Relaxed surfaces of Au4SnP10 (R3m)

Miller indices refer to the conventional cell with roughly a = 7.5 Å, c = 18.6 Å. A slab's termination, or an adsorbate's site, needn't be the most stable one. Unless it was free, the lattice is the bulk crystal's, which may come from another functional.

A (0001) slab (8 Au, 20 P and 2 Sn atoms), relaxed in RPBE with the first 19 atoms held:
30
Lattice="7.6847 0 0 -3.8423 6.6551 0 0 0 24.4198" pbc="T T F"
P 0 2.328 5.88
P -1.826 5.491 5.88
P 1.826 5.491 5.88
Au 3.842 2.218 6.36
P -1.767 3.416 6.691
P 1.767 3.416 6.691
P 0 6.477 6.691
Sn 0 0 7.539
P -1.799 3.398 8.921
P 1.799 3.398 8.921
P 0 6.514 8.921
P 0 4.437 9.681
Au 2.002 1.156 9.779
Au 5.683 1.156 9.779
Au 3.842 4.344 9.779
Au 0 4.437 12.141
P 1.825 1.054 12.208
P 5.859 1.054 12.208
P 3.842 4.547 12.208
P 0 2.083 13.004
P -2.038 5.614 13.004
P 2.038 5.614 13.004
Sn 3.842 2.218 13.825
P 0 1.956 15.271
P -2.149 5.677 15.271
P 2.149 5.677 15.271
Au -1.798 3.399 15.629
Au 1.798 3.399 15.629
Au 0 6.513 15.629
P 0 0 16.243
